Relaxed surfaces of CsVTeO5 (P21/c)

Miller indices refer to the conventional cell with roughly a = 6.9 Å, b = 12.1 Å, c = 7.2 Å, beta = 110.0°. A slab's termination, or an adsorbate's site, needn't be the most stable one. Unless it was free, the lattice is the bulk crystal's, which may come from another functional.

A (11-1) slab (8 Cs, 40 O, 8 Te and 8 V atoms), relaxed in r2SCAN+rVV10 with the first 32 atoms held:
64
Lattice="8.0672 0 0 3.927 13.3784 0 0 0 28.68" pbc="T T F"
O 8.559 4.258 11.84
Te 3.312 11.224 12.026
V 4.173 3.553 12.436
O 5.761 4.499 12.388
O 4.266 7.794 12.511
Te 9.415 5.743 12.609
O 10.523 12.751 12.71
O 7.725 12.171 12.862
O 1.838 0.828 13.084
O 2.897 4.608 13.124
Cs 6.808 9.086 13.148
O 4.86 11.527 13.235
O 4.437 2.27 13.428
O 9.734 8.96 13.426
V 6.137 12.723 13.632
Cs 7.363 2.131 13.699
Cs 4.845 6.196 14.981
V 9.998 8.982 15.048
O 7.771 6.057 15.252
O 6.4 12.745 15.254
O 3.207 10.178 15.445
Cs 9.326 12.619 15.532
O 1.244 3.718 15.556
O 2.302 7.499 15.596
O 8.41 9.534 15.818
O 5.612 8.954 15.97
Te 2.792 2.583 16.071
O 7.941 0.533 16.169
V 8.034 4.773 16.244
O 6.446 3.827 16.292
Te 4.756 10.481 16.654
O 3.648 4.069 16.84
O 5.743 11.415 8.244
Cs 8.742 8.846 9.427
V 5.851 11.501 9.843
O 3.544 8.652 10.113
Cs 1.332 1.771 10.224
O 7.114 12.772 10.239
O 5.196 6.303 10.296
O 6.314 10.061 10.462
O 4.245 12.084 10.591
O 9.496 11.398 10.763
O 3.859 3.03 10.928
Te 6.672 5.2 10.862
V 3.857 7.332 11.005
O 2.274 6.375 11.061
Te 8.676 12.948 11.403
O 7.581 6.643 11.611
O 4.626 1.684 17.069
Te 7.459 8.757 17.277
O 1.867 1.951 17.619
V 8.35 0.994 17.675
Te 5.536 3.126 17.818
O 8.348 5.296 17.752
O 6.639 10.307 17.917
O 3.822 9.621 18.089
O 9.821 11.644 18.218
O 7.012 2.024 18.384
O 9.02 8.933 18.441
Cs 2.809 6.555 18.456
O 4.523 13.053 18.567
V 10.283 10.204 18.837
Cs 7.393 12.859 19.253
O 10.391 10.29 20.436

A (100) slab (8 Cs, 40 O, 8 Te and 8 V atoms), relaxed in r2SCAN+rVV10:
64
Lattice="7.0154 0 0 0 12.0494 0 0 0 28.2476" pbc="T T F"
O 5.537 0.968 8.327
O 2.029 5.057 8.327
Cs 2.735 2.024 8.391
Cs 6.243 4.001 8.391
O 6.693 8.031 8.684
O 3.185 10.043 8.684
O 4.351 6.468 8.997
O 0.843 11.606 8.997
Te 2.45 6.539 9.271
Te 5.958 11.536 9.271
V 5.713 7.414 9.814
V 2.206 10.66 9.814
O 0.757 2.505 10.538
O 4.265 3.519 10.538
O 6.683 6.202 10.77
O 5.08 8.592 10.756
O 1.573 9.482 10.756
O 3.175 11.873 10.77
O 6.081 0.275 11.05
O 2.574 5.75 11.05
V 0.141 1.577 11.72
V 3.648 4.448 11.72
Te 3.345 0.616 12.573
Te 6.853 5.408 12.573
O 1.421 0.708 12.716
O 6.251 2.489 12.735
O 2.743 3.536 12.735
O 4.929 5.317 12.716
Cs 3.024 8.135 12.901
Cs 6.532 9.94 12.901
O 0.107 7.073 13.382
O 3.615 11.001 13.382
O 3.4 1.049 14.865
O 6.908 4.976 14.865
Cs 0.483 2.11 15.347
Cs 3.991 3.915 15.347
O 2.087 6.733 15.531
O 4.272 8.514 15.512
O 0.765 9.56 15.512
O 5.595 11.341 15.531
Te 0.162 6.641 15.674
Te 3.67 11.433 15.674
V 3.367 7.602 16.528
V 6.875 10.472 16.528
O 4.442 6.3 17.198
O 0.934 11.774 17.198
O 3.84 0.177 17.478
O 5.443 2.568 17.491
O 1.935 3.457 17.491
O 0.333 5.848 17.478
O 2.75 8.53 17.71
O 6.258 9.544 17.71
V 4.81 1.39 18.434
V 1.302 4.635 18.434
Te 1.057 0.514 18.977
Te 4.565 5.511 18.977
O 6.172 0.443 19.25
O 2.664 5.581 19.25
O 3.83 2.007 19.563
O 0.322 4.018 19.563
O 4.986 6.993 19.921
Cs 0.772 8.048 19.856
Cs 4.28 10.026 19.856
O 1.478 11.081 19.921

A (10-2) slab (12 Cs, 60 O, 12 Te and 12 V atoms), relaxed in r2SCAN+rVV10 with the first 48 atoms held:
96
Lattice="12.0494 0 0 0 13.5209 0 0 0 28.2205" pbc="T T F"
O 11.048 1.231 12.034
O 7.026 7.991 12.034
Cs 2.109 6.015 12.111
Cs 3.916 12.776 12.111
O 11.922 3.834 12.16
O 6.152 10.594 12.16
Te 0.671 2.025 12.358
Te 6.696 5.782 12.394
Te 5.354 8.785 12.358
Te 11.379 12.542 12.394
Cs 8.134 1.791 12.641
O 5.897 3.973 12.592
Cs 9.941 8.552 12.641
O 0.128 10.733 12.592
O 5.023 6.576 12.719
O 1.001 13.336 12.719
V 10.673 4.917 12.855
V 7.402 11.677 12.855
O 3.923 2.028 13.094
O 2.102 8.788 13.094
O 9.574 4.092 13.723
O 8.5 10.852 13.723
O 11.504 6.156 13.948
O 6.57 12.916 13.948
O 0.546 2.174 14.273
O 5.479 8.934 14.273
O 2.475 4.238 14.498
O 3.55 10.998 14.498
O 8.127 6.302 15.127
O 9.947 13.062 15.127
V 1.377 3.413 15.365
V 4.648 10.173 15.365
O 7.026 1.754 15.502
O 11.048 8.514 15.502
O 6.152 4.357 15.629
Cs 3.916 6.538 15.58
O 11.922 11.118 15.629
Cs 2.109 13.299 15.58
Te 5.354 2.548 15.827
Te 0.671 9.308 15.827
Te 11.379 6.305 15.862
Te 6.696 13.066 15.862
Cs 9.941 2.314 16.109
O 0.128 4.496 16.06
Cs 8.134 9.075 16.109
O 5.897 11.256 16.06
O 5.023 0.338 16.187
O 1.001 7.099 16.187
O 6.008 0.834 8.146
O 7.889 5.032 8.097
O 0.017 7.595 8.146
O 10.185 11.792 8.097
O 5.507 3.637 8.592
O 0.518 10.397 8.592
Te 4.763 1.913 8.849
Te 1.261 8.674 8.849
Cs 8.801 0.63 8.967
Cs 9.273 7.391 8.967
V 7.023 4.387 9.296
V 11.051 11.147 9.296
O 7.904 3.25 10.061
O 10.17 10.01 10.061
O 6.582 5.715 10.49
O 11.492 12.476 10.49
O 5.269 1.718 10.715
O 0.756 8.478 10.715
O 3.425 3.703 11.065
O 2.6 10.464 11.065
O 9.908 5.756 11.675
O 8.166 12.516 11.675
V 4.59 2.937 11.909
V 1.435 9.698 11.909
V 7.46 5.392 16.312
V 10.615 12.153 16.312
O 2.141 2.574 16.545
O 3.884 9.334 16.545
O 8.625 4.626 17.155
O 9.449 11.387 17.155
O 6.78 6.612 17.505
O 11.294 13.372 17.505
O 5.467 2.614 17.73
O 0.558 9.375 17.73
O 4.146 5.08 18.159
O 1.879 11.84 18.159
V 5.026 3.943 18.924
V 0.998 10.703 18.924
Cs 2.776 0.939 19.254
Cs 3.248 7.699 19.254
Te 7.286 6.416 19.371
Te 10.788 13.177 19.371
O 6.543 4.693 19.628
O 11.531 11.453 19.628
O 12.033 0.735 20.074
O 4.16 3.298 20.124
O 6.042 7.495 20.074
O 1.864 10.058 20.124

A (11-2) slab (16 Cs, 80 O, 16 Te and 16 V atoms), relaxed in r2SCAN+rVV10 with the first 52 atoms held:
128
Lattice="13.5209 0 0 -6.2374 12.5387 0 0 0 30.1174" pbc="T T F"
V 9.127 6.98 12.567
Cs 5.492 7.743 12.563
O 3.046 1.792 12.782
O 6.053 10.712 12.786
O 9.806 2.824 13.08
Cs -1.268 9.479 13.063
O 3.449 11.516 13.15
Te -5.259 10.93 13.223
V 3.871 0.496 13.312
O -1.651 4.741 13.397
O 7.888 5.879 13.387
V 2.367 10.124 13.472
O -3.449 11.642 13.635
Te 5.259 12.229 13.561
Cs 7.506 1.14 13.721
O -3.569 7.795 13.705
O 3.192 8.828 14.002
O -6.053 12.447 13.998
Cs 0.745 2.877 14.221
V 10.631 3.64 14.217
O 4.733 0.862 14.663
O 1.128 10.62 14.752
Te 4.736 4.19 14.856
O 2.926 5.012 14.887
O 5.529 5.887 15.007
O 0.981 7.049 14.951
O 6.945 3.773 15.111
O 11.493 2.612 15.167
O 9.548 4.648 15.231
Te 7.739 5.47 15.261
O 5.11 11.579 15.366
O 7.742 8.798 15.454
V 1.844 6.021 15.9
Cs -1.791 6.783 15.897
O 9.283 0.832 16.116
O -1.231 9.752 16.119
O 2.523 1.865 16.413
Cs 4.969 8.52 16.396
O -3.834 10.557 16.483
Te 0.978 9.97 16.557
V 3.871 12.075 16.646
O 4.587 3.781 16.73
O 0.605 4.92 16.72
V 8.604 9.164 16.805
Te -2.025 11.269 16.894
O 2.669 6.836 17.038
O 2.788 10.683 16.968
Cs 0.222 0.181 17.054
O 9.429 7.869 17.335
O 0.185 11.487 17.331
Cs 6.983 1.917 17.554
V 3.348 2.68 17.55
Te 5.336 6.074 8.019
O 3.589 6.837 8.008
O 6.383 7.522 8.095
O 8.966 0.394 8.469
O 1.962 9.14 8.467
O 11.992 0.579 8.594
O -4.466 10.754 8.807
Cs -0.935 8.8 8.913
V 2.742 7.92 9.212
V 10.565 1.024 9.259
Cs 6.216 10.203 9.43
O -0.068 11.691 9.468
O 10.603 2.619 9.651
O 3.54 3.492 9.765
O 3.534 0.062 9.855
Cs 0.976 2.011 9.939
O 5.432 5.56 9.873
Te 2.131 11.911 9.998
O 1.499 6.884 10.077
V -3.751 11.165 10.197
Te 5.361 0.649 10.273
O 3.815 8.525 10.268
Cs 8.134 3.837 10.692
O -2.848 9.921 10.742
O 3.986 12.515 10.675
V 4.32 4.445 10.828
O 7.526 0.817 10.861
O -5.099 11.583 11.415
Te -1.513 5.19 11.539
O 10.21 5.97 11.518
O -0.726 6.876 11.701
O 8.275 8.043 11.675
O 5.325 3.558 11.781
O 0.641 4.709 11.751
O 3.242 5.506 11.806
Te 1.484 6.391 11.924
O 5.14 0.003 12.06
O 1.538 9.766 12.096
O 4.699 12.433 18.021
O 7.335 9.658 18.057
Te 10.99 3.27 18.193
O 9.233 4.154 18.312
O 7.15 6.103 18.337
O 4.2 1.617 18.442
O -0.32 2.785 18.416
O -1.687 4.951 18.366
O 2.265 3.69 18.6
Te 0.466 4.47 18.579
O -2.185 10.616 18.702
V 8.155 5.216 19.29
O 4.948 8.844 19.256
Cs 4.341 5.823 19.425
O 2.252 9.684 19.442
O -4.435 12.278 19.375
O 8.66 1.135 19.849
Te 7.113 9.011 19.844
V -3.532 11.034 19.92
O 10.976 2.776 20.04
Te 4.107 10.288 20.12
O 7.043 4.101 20.244
Cs -2.022 7.65 20.178
O -4.58 9.598 20.263
O 8.935 6.168 20.352
O 1.872 7.041 20.467
O 6.305 10.508 20.65
Cs 0.022 11.996 20.688
V 9.733 1.741 20.906
V 1.91 8.636 20.858
Cs -0.111 0.86 21.204
O -2.818 11.445 21.31
O 0.483 9.081 21.523
O 3.509 9.266 21.649
O 10.512 0.52 21.65
O 6.092 2.139 22.023
O 8.886 2.823 22.109
Te 7.139 3.587 22.098

A (21-3) slab (20 Cs, 100 O, 20 Te and 20 V atoms), relaxed in r2SCAN+rVV10 with the first 90 atoms held:
160
Lattice="14.5006 0 0 3.2211 17.8221 0 0 0 31.1678" pbc="T T F"
O 4.749 8.719 12.584
O 14.718 16.596 12.563
Te 11.838 14.92 12.686
V 12.386 3.902 12.8
O 5.261 11.497 12.819
O 10.026 6.871 12.932
O 4.558 3.16 13.017
Cs 12.875 7.902 12.963
O 12.036 12.972 13.025
Cs 9.863 1.168 13.066
O 10.638 4.195 13.072
O 2.1 9.896 13.326
O 6.101 17.788 13.312
O 7.252 2.411 13.483
O 11.252 10.303 13.469
Cs 0.268 1.209 13.728
O 17.215 16.004 13.723
O 1.316 7.227 13.769
Cs 14.978 12.297 13.832
O 8.794 17.039 13.778
O 3.326 13.328 13.862
O 8.091 8.702 13.976
V 15.467 16.297 13.995
Te 1.514 5.279 14.109
O 13.135 3.603 14.231
O 3.38 5.47 14.226
O 8.604 11.48 14.21
Te 4.24 14.895 14.353
V 1.644 8.834 14.495
V 7.22 17.702 14.486
Te 4.625 11.641 14.629
O 7.009 5.111 14.75
O 2.263 3.244 14.756
O 14.761 15.056 14.771
Te 4.129 3.435 14.872
O 12.053 0.012 15.005
V 7.898 10.239 14.986
O 5.538 13.208 15.119
Cs 8.386 14.239 15.149
O 4.327 1.487 15.212
O 14.57 9.497 15.203
Cs 5.375 7.505 15.253
O 6.15 10.532 15.258
O 12.892 6.302 15.499
O 12.112 16.233 15.513
O 2.763 8.748 15.669
O 6.764 16.64 15.655
O 9.506 4.519 15.909
Cs 10.281 7.546 15.915
Cs 7.269 0.812 16.018
O 10.118 1.843 16.049
O 1.085 5.554 15.964
O 11.329 13.564 15.956
V 7.758 4.812 16.182
O 3.603 15.039 16.162
Te 11.527 11.616 16.296
O 8.647 9.94 16.418
O 13.392 11.807 16.412
O 4.115 17.817 16.397
Te 11.031 3.41 16.539
V 14.012 6.217 16.673
V 11.657 15.171 16.681
Te 11.416 0.155 16.815
O 12.276 9.581 16.942
O 2.52 11.448 16.936
O 7.052 3.571 16.957
Te 14.142 9.772 17.059
O 7.565 6.348 17.192
V 3.41 16.576 17.173
O 12.329 1.723 17.306
Cs 0.677 2.753 17.336
O 14.34 7.824 17.399
Cs 15.388 13.842 17.44
O 10.082 15.833 17.39
O 16.162 16.869 17.445
O 4.403 4.748 17.699
O 8.404 12.639 17.685
O 13.556 5.155 17.842
O 12.776 15.085 17.856
O 3.619 2.079 18.142
O 5.018 10.856 18.096
Cs 5.792 13.883 18.101
Cs 2.781 7.149 18.205
O 5.63 8.18 18.235
O 11.098 11.891 18.151
O 10.394 3.554 18.349
V 3.27 11.149 18.368
Te 3.817 0.13 18.482
O 10.907 6.332 18.583
O 4.159 16.277 18.605
O 9.215 3.833 8.212
O 14.211 14.727 8.861
O 14.311 9.949 8.99
O 12.724 12.355 9.05
O 12.835 1.101 9.247
O 11.829 3.795 9.269
Te 12.655 10.496 9.409
Cs 13.539 17.51 9.469
V 10.006 3.792 9.598
Te 13.245 2.721 9.895
V 13.51 13.757 9.939
O 9.638 2.424 10.421
O 4.833 10.198 10.354
Cs 2.089 11.045 10.426
O 9.644 5.273 10.647
O 12.22 14.729 10.827
O 14.622 13.206 10.997
O 6.644 3.668 11.24
O 10.326 11.467 11.221
Cs 4.921 6.026 11.341
O 12.923 10.639 11.329
O 5.879 0.913 11.535
Cs 7.843 12.747 11.454
O 7.252 9.693 11.581
O 12.643 2.436 11.728
O 7.7 6.959 11.806
V 5.489 9.957 11.821
Te 9.306 16.861 11.937
O 13.161 5.118 12.037
O 11.155 16.995 12.093
Te 8.702 8.485 12.182
V 6.144 2.542 12.3
V 11.557 11.397 12.294
Te 9.082 5.29 12.445
O 9.966 14.76 12.569
O 5.69 0.291 18.599
Te 6.574 9.761 18.722
V 4.099 3.653 18.873
V 9.512 12.509 18.868
Te 6.954 6.566 18.986
O 2.494 9.933 19.131
O 7.722 15.878 19.075
Te 9.571 16.012 19.231
V 10.166 5.094 19.346
O 7.956 8.092 19.361
O 3.013 12.614 19.439
O 8.403 5.358 19.586
O 9.777 14.138 19.633
Cs 7.812 2.304 19.713
O 2.733 4.412 19.839
Cs 10.735 9.025 19.827
O 5.329 3.584 19.947
O 9.011 11.382 19.928
O 1.033 1.844 20.17
O 3.436 0.322 20.341
O 6.011 9.778 20.521
Cs 13.567 4.006 20.742
O 6.018 12.627 20.747
O 10.823 4.853 20.813
V 2.145 1.294 21.229
Te 2.411 12.329 21.273
V 5.649 11.259 21.569
Cs 5.338 15.363 21.698
Te 3 4.555 21.759
O 3.827 11.256 21.898
O 2.821 13.949 21.921
O 2.931 2.695 22.118
O 1.345 5.102 22.177
O 1.445 0.324 22.307
O 6.441 11.218 22.956

A (001) slab (8 Cs, 40 O, 8 Te and 8 V atoms), relaxed in r2SCAN+rVV10 with the first 24 atoms held:
64
Lattice="7.1369 0 0 0 12.0494 0 0 0 29.0779" pbc="T T F"
V 3.607 7.402 12.165
Te 4.588 11.379 12.182
O 2.464 8.5 12.522
O 5.123 1.001 12.851
O 6.694 11.048 12.941
O 2.215 3.55 13.27
Te 0.092 0.671 13.611
V 1.073 4.648 13.627
O 4.159 6.57 13.722
Cs 6.888 8.134 13.744
O 6.875 3.923 14.255
O 1.77 11.922 14.317
O 1.681 5.897 14.761
O 3.714 9.947 14.823
Cs 3.7 2.109 15.334
O 6.429 0.546 15.356
Te 3.359 6.696 15.467
V 2.379 10.673 15.45
O 1.236 9.574 15.808
O 3.895 5.023 16.137
O 5.465 7.026 16.226
O 0.987 2.475 16.556
V 6.981 1.377 16.913
Te 6.001 5.354 16.896
O 6.327 6.067 7.22
O 5.804 10.997 7.805
Cs 5.962 2.227 8.046
O 3.338 0.212 8.61
Te 6.008 6.541 8.911
V 4.598 10.979 8.892
O 3.912 9.511 9.037
O 0.743 6.965 9.618
O 6.453 4.871 9.744
O 1.09 1.517 9.804
V 2.698 1.231 9.944
O 3.536 2.649 9.921
Cs 1.019 10.049 10.007
Te 1.349 5.285 10.349
O 5.432 11.47 10.477
O 2.997 6.176 10.965
O 2.974 0.203 11.419
O 4.937 8.135 11.56
Cs 4.901 3.879 12.09
O 0.561 5.484 12.069
Cs 5.687 9.903 16.988
O 2.89 11.509 17.009
O 5.651 2.11 17.518
O 0.477 6.228 17.659
O 0.454 0.152 18.113
O 5.156 5.445 18.601
Te 2.102 11.309 18.728
Cs 2.433 4.024 19.071
V 0.753 7.256 19.134
O 7.052 8.674 19.157
O 2.361 7.541 19.274
O 4.135 10.896 19.334
O 2.708 0.94 19.46
O 6.677 3.487 20.041
Te 4.58 0.517 20.167
V 5.991 4.955 20.186
O 0.114 6.236 20.468
Cs 4.627 8.251 21.032
O 4.785 4.973 21.273
O 4.261 0.042 21.857

A (12-3) slab (20 Cs, 100 O, 20 Te and 20 V atoms), relaxed in r2SCAN+rVV10 with the first 70 atoms held:
160
Lattice="14.5006 0 0 5.4059 17.8803 0 0 0 29.4902" pbc="T T F"
Cs 15.059 6.405 12.445
O 6.933 7.304 12.393
Te 3.699 3.544 12.549
Te 6.314 1.549 12.582
O 5.565 3.679 12.727
O 8.485 15.669 12.739
Cs 14.86 16.569 12.686
O 3.501 5.481 12.948
Cs 10.162 11.384 12.881
O 14.452 13.46 12.935
V 7.779 14.23 13.005
O 9.193 3.153 13.083
V 13.893 9.87 13.099
O 17.145 12.593 13.094
O 17.709 17.516 13.093
Te 19.007 15.665 13.187
O 6.031 14.403 13.366
O 4.285 8.126 13.514
O 7.446 9.802 13.63
O 10.276 6.778 13.681
O 13.437 8.453 13.796
O 11.691 2.177 13.945
Te 13.216 0.914 14.124
O 15.077 3.986 14.217
V 3.829 6.71 14.212
O 8.528 13.427 14.227
O 5.419 16.944 14.218
V 9.943 2.349 14.306
O 3.27 3.12 14.376
Cs 7.56 5.195 14.43
O 14.221 11.098 14.363
Cs 2.862 0.011 14.624
O 9.237 0.91 14.572
O 12.157 12.9 14.583
Te 11.408 15.031 14.728
Te 14.023 13.035 14.762
O 10.788 9.276 14.918
Cs 17.163 10.175 14.866
O 13.274 15.166 14.907
Cs 12.465 4.99 15.06
O 2.255 7.066 15.114
O 11.21 16.968 15.127
V 10.083 7.837 15.185
V 1.696 3.476 15.278
O 4.948 6.199 15.273
O 5.511 11.122 15.272
O 16.902 14.639 15.263
Te 6.809 9.271 15.366
O 8.334 8.009 15.545
O 6.588 1.733 15.694
O 9.749 3.408 15.809
O 12.579 0.384 15.86
O 1.24 2.059 15.976
O 4.899 13.663 16.124
Te 6.424 12.401 16.303
V 6.132 0.316 16.392
O 10.832 7.033 16.407
O 7.722 10.55 16.397
O 8.286 15.473 16.397
O 2.024 4.704 16.543
V 17.652 13.836 16.485
O 10.979 14.606 16.555
Cs 15.269 16.682 16.609
O 14.461 6.507 16.763
Cs 10.571 11.497 16.804
O 16.946 12.397 16.752
Te 16.326 6.642 16.941
Te 13.711 8.637 16.908
Cs 4.966 3.781 17.045
O 13.092 2.882 17.098
O 15.284 16.738 8.049
Te 13.507 16.885 8.002
O 7.842 0.847 8.413
O 19.052 15.764 8.746
O 9.555 13.119 9.053
O 14.333 1.987 9.286
O 7.095 14.888 9.409
O 8.973 3.247 9.469
O 12.512 4.394 9.598
Cs 12.03 0.004 9.776
O 13.111 16.15 9.753
O 10.413 16.908 9.788
V 8.309 1.819 9.887
Cs 12.536 12.724 9.893
V 5.343 15.03 9.946
Te 8.844 14.418 10.081
V 13.938 3.295 10.189
Cs 7.091 5.401 10.24
Cs 2.153 0.233 10.279
O 4.657 13.608 10.291
Te 15.925 10.125 10.437
O 3.193 9.972 10.561
O 15.301 4.062 10.692
O 15.605 11.99 10.702
O 9.351 0.983 10.804
O 6.76 2.128 10.816
V 11.608 16.397 10.762
O 10.054 5.889 10.9
O 7.054 9.445 10.857
Te 11.364 4.085 11.116
O 11.228 14.903 11.365
O 5.168 16.168 11.443
O 8.097 13.278 11.493
O 16.552 14.604 11.478
O 12.908 2.769 11.554
O 9.468 8.484 11.756
Te 10.928 7.198 11.936
O 12.831 10.361 11.952
Cs 5.279 11.448 12.03
V 7.704 8.715 12.136
V 16.05 13.174 12.052
O 11.935 17.531 12.103
O 12.168 5.396 12.218
O 15.466 9.53 12.222
O 4.433 1.432 12.36
O 15.592 8.754 17.13
O 4.559 0.656 17.268
O 7.857 4.79 17.273
V 12.321 1.471 17.354
O 13.496 10.535 17.387
V 9.381 14.892 17.438
Cs 5.652 16.618 17.46
O 12.6 17.705 17.539
Te 9.097 2.988 17.554
O 10.557 1.701 17.734
O 7.117 7.417 17.936
O 5.763 11.898 18.048
O 8.879 13.462 18.012
O 17.334 14.788 17.997
O 14.203 13.163 18.125
Te 8.661 6.101 18.374
O 12.971 0.741 18.633
O 9.971 4.297 18.591
O 13.265 8.058 18.674
O 10.674 9.203 18.686
V 13.823 11.669 18.729
O 4.724 6.123 18.798
O 9.826 16.076 18.788
O 2.332 0.213 18.929
Te 4.1 0.06 19.053
Cs 3.371 9.953 19.211
O 6.274 14.458 19.199
Cs 12.934 4.785 19.251
V 6.087 6.891 19.301
Te 16.587 13.648 19.409
V 5.587 13.036 19.544
V 11.717 8.367 19.603
Cs 12.895 15.342 19.597
Cs 7.995 10.182 19.714
O 15.018 11.158 19.703
O 12.32 11.916 19.738
O 7.513 5.792 19.893
O 11.052 6.939 20.022
O 18.336 13.178 20.081
O 5.692 8.198 20.204
O 15.876 14.947 20.438
O 6.379 12.302 20.744
O 12.184 9.338 21.077
O 10.147 11.328 21.441
Te 11.924 11.181 21.489

A (20-3) slab (20 Cs, 100 O, 20 Te and 20 V atoms), relaxed in r2SCAN+rVV10 with the first 96 atoms held:
160
Lattice="12.0494 0 0 0 21.0916 0 0 0 31.7534" pbc="T T F"
O 11.048 1.728 12.643
O 6.57 13.569 12.61
O 8.127 20.576 12.637
O 5.897 4.524 12.743
O 8.5 11.496 12.727
Te 0.671 2.564 12.833
V 10.673 5.499 12.848
Cs 3.916 20.883 13.045
Cs 8.134 2.381 13.15
V 1.377 17.765 13.347
Te 11.379 20.7 13.362
O 3.55 11.768 13.467
O 6.152 18.74 13.452
O 1.001 0.444 13.552
O 3.923 2.688 13.558
O 5.479 9.695 13.585
O 11.504 6.901 13.722
O 9.947 13.907 13.749
O 9.574 4.828 13.839
O 7.026 16.151 13.755
Te 5.354 16.988 13.945
O 0.128 18.947 13.855
V 7.402 19.922 13.959
Cs 2.109 14.215 14.156
Cs 9.941 16.804 14.262
V 4.648 11.097 14.459
Te 6.696 14.031 14.473
O 2.475 5.099 14.579
O 11.922 12.072 14.564
O 0.546 3.027 14.697
O 5.023 14.868 14.663
O 2.102 17.112 14.669
O 6.57 0.232 14.833
O 8.127 7.239 14.86
O 11.048 9.483 14.867
O 5.897 12.279 14.966
O 8.5 19.251 14.951
Te 0.671 10.319 15.057
V 10.673 13.254 15.071
Cs 3.916 7.546 15.268
Cs 8.134 10.136 15.374
V 1.377 4.428 15.571
Te 11.379 7.363 15.585
O 6.152 5.403 15.675
O 3.55 19.522 15.691
O 1.001 8.199 15.775
O 3.923 10.443 15.781
O 5.479 17.45 15.808
O 11.504 14.656 15.945
O 9.947 0.571 15.972
O 7.026 2.815 15.978
O 0.128 5.611 16.078
O 9.574 12.583 16.063
Te 5.354 3.651 16.168
V 7.402 6.586 16.183
Cs 2.109 0.878 16.38
Cs 9.941 3.467 16.485
Te 6.696 0.694 16.697
V 4.648 18.851 16.682
O 2.475 12.854 16.803
O 11.922 19.826 16.787
O 5.023 1.531 16.887
O 2.102 3.775 16.893
O 0.546 10.781 16.92
O 6.57 7.987 17.057
O 8.127 14.994 17.084
O 11.048 17.238 17.09
O 8.5 5.914 17.174
O 5.897 20.034 17.19
Te 0.671 18.074 17.28
V 10.673 21.009 17.294
Cs 3.916 15.301 17.492
Cs 8.134 17.89 17.597
V 1.377 12.183 17.794
Te 11.379 15.118 17.809
O 3.55 6.186 17.914
O 6.152 13.158 17.899
O 5.479 4.113 18.032
O 1.001 15.954 17.999
O 3.923 18.198 18.005
O 11.504 1.319 18.169
O 9.947 8.325 18.196
O 7.026 10.569 18.202
O 0.128 13.365 18.301
O 9.574 20.338 18.286
Te 5.354 11.406 18.392
V 7.402 14.34 18.406
Cs 2.109 8.633 18.603
Cs 9.941 11.222 18.709
V 4.648 5.515 18.906
Te 6.696 8.449 18.92
O 11.922 6.489 19.011
O 2.475 20.609 19.026
O 5.023 9.285 19.11
O 2.102 11.529 19.116
O 0.546 18.536 19.144
O 8.202 5.028 8.247
O 5.836 3.61 8.867
O 6.623 0.848 9.054
Te 5.2 1.898 9.339
O 10.06 19.353 9.297
V 7.291 4.577 9.48
Cs 9.454 1.116 9.619
O 0.31 17.877 10.002
O 11.361 15.186 10.211
O 6.618 6.012 10.429
O 8.137 12.744 10.416
O 8.152 3.625 10.498
Te 0.802 16.125 10.532
V 10.924 18.868 10.571
Cs 8.497 15.593 10.688
O 6.202 10.914 11.2
O 5.343 2.04 11.271
O 3.435 4.061 11.298
O 11.507 20.348 11.488
O 9.923 6.194 11.583
O 10.006 17.957 11.56
Te 5.542 9.188 11.746
Cs 10.022 9.209 11.749
V 7.394 12.167 11.732
Cs 2.16 6.468 11.842
O 7.231 8.403 11.756
V 4.599 3.405 12.24
O 11.965 4.324 12.328
Te 6.797 6.262 12.294
O 0.602 16.361 12.444
O 2.513 18.374 12.357
O 5.132 7.133 12.523
O 11.157 3.88 19.23
O 6.627 15.744 19.309
O 5.94 6.69 19.426
O 8.538 13.731 19.397
Te 0.773 4.752 19.459
V 10.624 7.609 19.513
Cs 8.185 4.546 19.911
Cs 3.998 1.805 20.004
Te 11.566 1.826 20.008
O 1.206 2.611 19.998
V 1.369 19.938 20.021
O 3.898 4.82 20.171
O 3.982 14.148 20.193
O 5.483 11.757 20.265
O 9.46 6.953 20.455
O 11.368 8.973 20.483
O 0.177 0.1 20.554
Cs 2.472 16.512 21.065
V 4.9 13.237 21.182
Te 6.826 15.981 21.221
O 0.593 5.002 21.324
O 2.127 7.389 21.255
O 2.112 19.361 21.338
O 5.337 16.919 21.542
O 6.335 14.228 21.752
Cs 3.429 9.898 22.135
V 1.266 6.437 22.273
Te 11.224 9.116 22.415
O 4.035 12.752 22.457
O 0.599 10.165 22.699
O 11.861 7.403 22.887
O 2.177 5.986 23.507
